Relaxed surfaces of YCu6In6 (Immm)

Miller indices refer to the conventional cell with roughly a = 5.4 Å, b = 9.1 Å, c = 9.2 Å. A slab's termination, or an adsorbate's site, needn't be the most stable one. Unless it was free, the lattice is the bulk crystal's, which may come from another functional.

A (011) slab (12 Cu, 12 In and 2 Y atoms), relaxed in RPBE with the first 13 atoms held:
26
Lattice="5.5491 0 0 2.7745 6.6174 0 0 0 27.4866" pbc="T T F"
Cu 1.387 3.258 10.959
Cu 4.162 3.258 10.959
Y 5.549 6.567 10.959
In 5.549 1.154 12.154
Cu 2.775 5.01 12.527
In 2.775 2.227 13.219
In 5.549 4.35 13.193
Cu 4.162 6.592 14.267
Cu 6.936 6.592 14.267
In 5.549 2.217 15.342
In 2.775 4.339 15.315
Cu 2.775 1.556 16.007
In 5.549 5.413 16.38
Cu 1.548 0.036 8.207
Cu 4.001 0.036 8.207
In 5.549 4.123 8.293
In 2.775 2.438 8.487
Cu 5.549 1.606 9.44
In 2.775 5.26 9.792
Cu 1.393 3.226 17.535
Cu 4.157 3.226 17.535
Y 5.549 0.056 17.642
Cu 5.549 5.087 19.042
In 2.775 1.187 19.069
In 2.775 4.359 19.87
In 5.549 2.507 20.002

A (011) slab (12 Cu, 12 In and 2 Y atoms), relaxed in RPBE with the first 17 atoms held:
26
Lattice="5.5491 0 0 2.7745 6.6174 0 0 0 27.4866" pbc="T T F"
In 5.549 2.507 6.235
In 2.775 4.359 6.366
In 2.775 1.187 7.168
Cu 5.549 5.087 7.194
Y 5.549 0.056 8.595
Cu 1.393 3.226 8.702
Cu 4.157 3.226 8.702
In 5.549 5.413 9.856
Cu 2.775 1.556 10.229
In 5.549 2.217 10.895
In 2.775 4.339 10.922
Cu 4.162 6.592 11.969
Cu 6.936 6.592 11.969
In 2.775 2.227 13.017
In 5.549 4.35 13.044
Cu 2.775 5.01 13.71
In 5.549 1.154 14.083
Cu 4.194 3.256 15.285
Cu 6.904 3.256 15.285
Y 5.549 6.585 15.361
In 2.775 5.245 16.454
Cu 5.549 1.586 16.811
In 2.775 2.438 17.766
In 5.549 4.108 17.961
Cu 1.544 0.024 18.064
Cu 4.005 0.024 18.064

A (011) slab with CO2H added as an adsorbate (1 C, 12 Cu, 1 H, 12 In, 2 O and 2 Y atoms), relaxed in RPBE with the first 17 atoms held:
30
Lattice="5.5491 0 0 2.7745 6.6174 0 0 0 27.4866" pbc="T T F"
In 5.549 2.507 6.235
In 2.775 4.359 6.366
In 2.775 1.187 7.168
Cu 5.549 5.087 7.194
Y 5.549 0.056 8.595
Cu 1.393 3.226 8.702
Cu 4.157 3.226 8.702
In 5.549 5.413 9.856
Cu 2.775 1.556 10.229
In 5.549 2.217 10.895
In 2.775 4.339 10.922
Cu 4.162 6.592 11.969
Cu 6.936 6.592 11.969
In 2.775 2.227 13.017
In 5.549 4.35 13.044
Cu 2.775 5.01 13.71
In 5.549 1.154 14.083
Cu 1.375 3.269 15.259
Cu 4.191 3.286 15.259
Y 5.531 6.551 15.391
In 2.761 5.285 16.479
Cu 5.563 1.538 16.783
In 2.837 2.299 17.602
In 5.598 4.106 17.854
Cu 4.301 6.597 18.255
Cu 6.89 6.595 18.374
C 7.821 6.562 20.124
O 3.531 6.56 20.178
H 6.256 6.552 21.206
O 7.222 6.554 21.345

A (011) slab with CO2H added as an adsorbate (1 C, 12 Cu, 1 H, 12 In, 2 O and 2 Y atoms), relaxed in RPBE with the first 19 atoms held:
30
Lattice="5.5491 0 0 2.7745 6.6174 0 0 0 27.4866" pbc="T T F"
Cu 1.548 0.036 6.957
Cu 4.001 0.036 6.957
In 5.549 4.123 7.043
In 2.775 2.438 7.237
Cu 5.549 1.606 8.19
In 2.775 5.26 8.542
Cu 1.387 3.258 9.709
Cu 4.162 3.258 9.709
Y 5.549 6.567 9.709
In 5.549 1.154 10.904
Cu 2.775 5.01 11.277
In 5.549 4.35 11.943
In 2.775 2.227 11.969
Cu 4.162 6.592 13.017
Cu 6.936 6.592 13.017
In 5.549 2.217 14.092
In 2.775 4.339 14.065
Cu 2.775 1.556 14.757
In 5.549 5.413 15.13
Y 5.55 0.052 16.324
Cu 1.394 3.216 16.302
Cu 4.154 3.215 16.37
In 2.788 1.114 17.703
Cu 5.586 5.023 17.753
In 2.787 4.493 18.533
In 5.601 2.334 18.615
C 4.631 2.883 20.63
O 3.583 3.555 20.705
O 5.192 2.428 21.777
H 4.627 2.739 22.522

A (011) slab with CO2H added as an adsorbate (1 C, 12 Cu, 1 H, 12 In, 2 O and 2 Y atoms), relaxed in RPBE with the first 17 atoms held:
30
Lattice="5.5491 0 0 2.7745 6.6174 0 0 0 27.4866" pbc="T T F"
In 5.549 2.507 6.235
In 2.775 4.359 6.366
In 2.775 1.187 7.168
Cu 5.549 5.087 7.194
Y 5.549 0.056 8.595
Cu 1.393 3.226 8.702
Cu 4.157 3.226 8.702
In 5.549 5.413 9.856
Cu 2.775 1.556 10.229
In 5.549 2.217 10.895
In 2.775 4.339 10.922
Cu 4.162 6.592 11.969
Cu 6.936 6.592 11.969
In 2.775 2.227 13.017
In 5.549 4.35 13.044
Cu 2.775 5.01 13.71
In 5.549 1.154 14.083
Cu 4.186 3.275 15.25
Cu 6.912 3.275 15.25
Y 5.549 6.55 15.417
In 2.775 5.268 16.484
Cu 5.549 1.532 16.787
In 2.775 2.31 17.601
In 5.549 4.086 17.859
Cu 4.238 6.595 18.281
Cu 6.86 6.595 18.281
O 3.917 6.586 20.25
O 7.181 6.586 20.25
C 2.775 6.591 20.801
H 2.775 6.598 21.911

A (011) slab with CO2H added as an adsorbate (1 C, 12 Cu, 1 H, 12 In, 2 O and 2 Y atoms), relaxed in RPBE with the first 19 atoms held:
30
Lattice="5.5491 0 0 2.7745 6.6174 0 0 0 27.4866" pbc="T T F"
Cu 1.548 0.036 6.957
Cu 4.001 0.036 6.957
In 5.549 4.123 7.043
In 2.775 2.438 7.237
Cu 5.549 1.606 8.19
In 2.775 5.26 8.542
Cu 1.387 3.258 9.709
Cu 4.162 3.258 9.709
Y 5.549 6.567 9.709
In 5.549 1.154 10.904
Cu 2.775 5.01 11.277
In 5.549 4.35 11.943
In 2.775 2.227 11.969
Cu 4.162 6.592 13.017
Cu 6.936 6.592 13.017
In 5.549 2.217 14.092
In 2.775 4.339 14.065
Cu 2.775 1.556 14.757
In 5.549 5.413 15.13
Y 0.012 0.021 16.326
Cu 1.413 3.246 16.324
Cu 4.108 3.255 16.314
In 2.786 1.113 17.688
Cu 5.446 5.03 17.773
In 5.561 2.369 18.559
In 2.675 4.55 18.584
O 2.457 3.798 20.715
O 6.079 2.544 20.774
C 1.53 3.138 21.283
H 1.61 3.067 22.389
